Relaxed structures from a DFT study of HfI4 adsorbed on amorphous SiO2 with 4.1 F per nm²

They can include metastable forms and reference structures, such as a clean host or a free molecule. Learned potentials proposed many of the starting structures, and made any amorphous part.

A slab (F6H6HfI4O54Si29), relaxed in r2SCAN+rVV10 with the first 34 atoms held:
100
Lattice="12.0481 0 0 -0.1842 12.0409 0 0 0 31" pbc="T T F"
H 6.495 8.504 5
H 1.397 2.37 5.221
H 5.891 4.253 5.189
H 11.44 11.547 5.236
O 0.269 11.591 5.618
O 0.771 2.226 5.933
O 8.161 3.645 6.092
H 10.633 4.226 6.212
Si 6.606 3.958 6.436
Si 6.571 8.685 6.449
Si 0.771 0.764 6.654
O 7.192 10.182 6.744
H 2.94 4.14 6.884
Si 9.444 3.98 7.027
O 5.941 2.668 7.147
O 7.549 7.546 7.092
O 5.076 8.57 7.086
O 2.237 0.405 7.21
O 6.488 5.182 7.481
O 9.145 0.083 7.704
O 11.695 0.874 7.784
O 9.067 5.368 7.81
O 3.884 10.753 7.875
O 9.703 2.679 7.951
Si 7.654 6.183 7.968
Si 7.948 10.878 8
Si 3.326 0.06 8.346
Si 10.2 1.178 8.301
Si 4.285 9.267 8.312
O 8.806 9.659 8.647
O 2.967 8.441 8.835
O 6.863 11.426 9.101
O 5.329 9.28 9.562
O 2.308 11.819 9.685
Si 3.01 4.295 8.329
O 2.996 5.888 8.481
O 4.47 1.165 8.659
Si 5.359 2.516 8.662
O 4.382 3.749 8.987
O 1.802 3.572 9.133
O 7.306 6.455 9.519
Si 2.844 7.028 9.583
O 6.533 2.623 9.788
O 10.346 1.094 9.901
Si 9.178 9.475 10.223
O 1.399 6.817 10.293
O 11.73 3.281 10.538
O 10.66 10.008 10.497
O 4.123 7.042 10.593
O 9.049 3.184 10.745
Si 1.298 3.312 10.653
O 9.001 7.96 10.741
Si 7.102 11.497 10.709
Si 10.458 2.366 10.906
Si 4.969 8.402 10.926
Si 7.617 2.445 10.976
Si 7.659 7.078 10.96
Si 1.991 0.29 11.129
O 7.962 0.871 11.05
O 8.143 10.348 11.1
O 1.951 1.923 11.21
O 0.306 11.812 11.33
O 6.404 7.951 11.524
O 1.703 4.583 11.604
Si 1.178 6.121 11.746
O 5.848 11.373 11.732
Si 11.416 10.598 11.794
O 4.005 9.271 11.886
O 7.976 5.919 12.033
O 11.709 6.105 12.347
O 0.244 9.349 12.328
O 2.724 11.614 12.255
O 10.729 1.826 12.393
O 7.123 2.812 12.479
O 1.927 7.177 12.743
O 10.375 11.243 12.873
Si 3.346 10.29 12.963
Si 1.136 8.476 13.364
Si 5.888 11.4 13.374
Si 10.283 0.7 13.451
F 9.259 4.213 13.502
Si 8.567 5.631 13.491
O 8.755 1.029 13.837
Si 7.404 1.916 13.816
O 6.204 0.85 13.943
Si 11.3 6.488 13.888
O 9.7 6.693 13.93
O 2.266 9.501 13.886
F 7.09 10.51 13.861
O 4.519 10.795 13.939
I 3.991 4.027 14.171
O 0.053 7.812 14.385
F 7.416 5.632 14.548
F 11.162 0.856 14.742
F 11.69 5.288 14.824
F 7.379 2.863 15.06
I 5.139 7.941 15.783
Hf 4.3 5.488 16.387
I 1.929 5.728 17.564
I 5.996 4.326 18.071

A slab (F6H6HfI4O54Si29), relaxed in r2SCAN+rVV10 with the first 34 atoms held:
100
Lattice="12.0481 0 0 -0.1842 12.0409 0 0 0 31" pbc="T T F"
H 6.495 8.504 5
H 1.397 2.37 5.221
H 5.891 4.253 5.189
H 11.44 11.547 5.236
O 0.269 11.591 5.618
O 0.771 2.226 5.933
O 8.161 3.645 6.092
H 10.633 4.226 6.212
Si 6.606 3.958 6.436
Si 6.571 8.685 6.449
Si 0.771 0.764 6.654
O 7.192 10.182 6.744
H 2.94 4.14 6.884
Si 9.444 3.98 7.027
O 5.941 2.668 7.147
O 7.549 7.546 7.092
O 5.076 8.57 7.086
O 2.237 0.405 7.21
O 6.488 5.182 7.481
O 9.145 0.083 7.704
O 11.695 0.874 7.784
O 9.067 5.368 7.81
O 3.884 10.753 7.875
O 9.703 2.679 7.951
Si 7.654 6.183 7.968
Si 7.948 10.878 8
Si 3.326 0.06 8.346
Si 10.2 1.178 8.301
Si 4.285 9.267 8.312
O 8.806 9.659 8.647
O 2.967 8.441 8.835
O 6.863 11.426 9.101
O 5.329 9.28 9.562
O 2.308 11.819 9.685
Si 3.011 4.295 8.329
O 3.002 5.889 8.476
O 4.47 1.164 8.659
Si 5.359 2.516 8.662
O 4.381 3.748 8.988
O 1.8 3.579 9.133
O 7.308 6.454 9.521
Si 2.843 7.027 9.579
O 6.534 2.622 9.787
O 10.343 1.091 9.901
Si 9.18 9.475 10.222
O 1.395 6.816 10.281
O 11.729 3.272 10.534
O 10.662 10.014 10.489
O 4.121 7.039 10.591
O 9.049 3.183 10.747
Si 1.296 3.313 10.653
O 9.001 7.96 10.741
Si 7.103 11.494 10.709
Si 10.456 2.362 10.908
Si 4.966 8.401 10.923
O 7.963 0.867 11.047
Si 7.618 2.441 10.974
Si 7.657 7.08 10.961
Si 1.998 0.296 11.13
O 8.146 10.347 11.1
O 1.961 1.929 11.208
O 0.308 11.829 11.328
O 6.4 7.954 11.522
O 1.681 4.588 11.604
Si 1.163 6.128 11.737
O 5.851 11.367 11.735
Si 11.421 10.609 11.783
O 3.996 9.271 11.876
O 7.965 5.928 12.045
O 11.693 6.122 12.335
O 0.267 9.368 12.304
O 2.731 11.619 12.259
O 10.722 1.829 12.399
O 7.124 2.802 12.477
O 1.914 7.183 12.733
O 10.375 11.244 12.864
Si 3.352 10.289 12.962
Si 10.275 0.696 13.449
Si 1.137 8.49 13.352
Si 5.895 11.388 13.379
Si 8.54 5.679 13.519
F 9.202 4.248 13.569
I 4.334 4.483 13.737
O 8.748 1.024 13.838
Si 7.396 1.91 13.817
O 6.196 0.842 13.946
Si 11.289 6.519 13.874
O 9.694 6.731 13.922
O 2.272 9.502 13.886
F 7.109 10.512 13.858
O 4.535 10.761 13.941
O 0.033 7.85 14.363
F 7.399 5.764 14.58
F 11.149 0.842 14.746
F 11.694 5.33 14.82
F 7.363 2.861 15.058
Hf 3.491 4.473 16.265
I 1.568 2.653 16.489
I 2.577 6.904 16.863
I 5.488 3.872 17.909

A slab (F6H6HfI4O54Si29), relaxed in r2SCAN+rVV10 with the first 34 atoms held:
100
Lattice="12.0481 0 0 -0.1842 12.0409 0 0 0 31" pbc="T T F"
H 6.495 8.504 5
H 1.397 2.37 5.221
H 5.891 4.253 5.189
H 11.44 11.547 5.236
O 0.269 11.591 5.618
O 0.771 2.226 5.933
O 8.161 3.645 6.092
H 10.633 4.226 6.212
Si 6.606 3.958 6.436
Si 6.571 8.685 6.449
Si 0.771 0.764 6.654
O 7.192 10.182 6.744
H 2.94 4.14 6.884
Si 9.444 3.98 7.027
O 5.941 2.668 7.147
O 7.549 7.546 7.092
O 5.076 8.57 7.086
O 2.237 0.405 7.21
O 6.488 5.182 7.481
O 9.145 0.083 7.704
O 11.695 0.874 7.784
O 9.067 5.368 7.81
O 3.884 10.753 7.875
O 9.703 2.679 7.951
Si 7.654 6.183 7.968
Si 7.948 10.878 8
Si 3.326 0.06 8.346
Si 10.2 1.178 8.301
Si 4.285 9.267 8.312
O 8.806 9.659 8.647
O 2.967 8.441 8.835
O 6.863 11.426 9.101
O 5.329 9.28 9.562
O 2.308 11.819 9.685
Si 3.011 4.3 8.328
O 3.013 5.895 8.465
O 4.471 1.163 8.658
Si 5.356 2.515 8.659
O 4.379 3.747 8.988
O 1.798 3.598 9.141
O 7.314 6.455 9.52
Si 2.849 7.024 9.577
O 6.535 2.619 9.779
O 10.35 1.107 9.903
Si 9.183 9.482 10.223
O 1.406 6.793 10.285
O 10.661 10.027 10.505
O 11.739 3.293 10.555
O 4.131 7.034 10.584
O 9.041 3.193 10.747
Si 1.311 3.318 10.665
O 9.01 7.966 10.738
Si 7.101 11.499 10.709
Si 10.456 2.386 10.9
Si 4.975 8.395 10.922
Si 7.61 2.449 10.974
Si 7.67 7.08 10.959
Si 2.003 0.287 11.136
O 7.962 0.874 11.057
O 8.147 10.354 11.099
O 1.965 1.92 11.19
O 0.316 11.817 11.363
O 6.411 7.949 11.52
O 1.727 4.578 11.628
Si 1.185 6.114 11.749
O 5.847 11.368 11.73
Si 11.411 10.609 11.811
O 4.008 9.256 11.882
O 7.998 5.925 12.031
O 2.749 11.601 12.246
O 10.705 1.848 12.395
O 11.717 6.088 12.352
O 0.215 9.357 12.365
O 7.092 2.82 12.467
O 1.925 7.189 12.729
O 10.349 11.267 12.874
Si 3.358 10.276 12.964
Si 10.224 0.719 13.419
Si 1.132 8.475 13.375
Si 5.89 11.394 13.374
Si 8.543 5.664 13.515
F 9.18 4.221 13.573
Si 7.351 1.94 13.818
O 6.172 0.852 13.929
O 8.724 1.073 13.857
Si 11.309 6.468 13.895
O 9.712 6.691 13.938
O 2.274 9.491 13.883
F 7.124 10.544 13.852
O 4.543 10.748 13.942
O 0.068 7.786 14.397
F 7.367 5.758 14.536
F 11.123 0.882 14.729
I 2.1 2.251 14.812
F 11.697 5.268 14.83
F 7.271 2.895 15.049
Hf 0.469 1.296 16.742
I 0.019 10.655 16.805
I 10.336 2.757 17.317
I 1.966 1.71 18.904
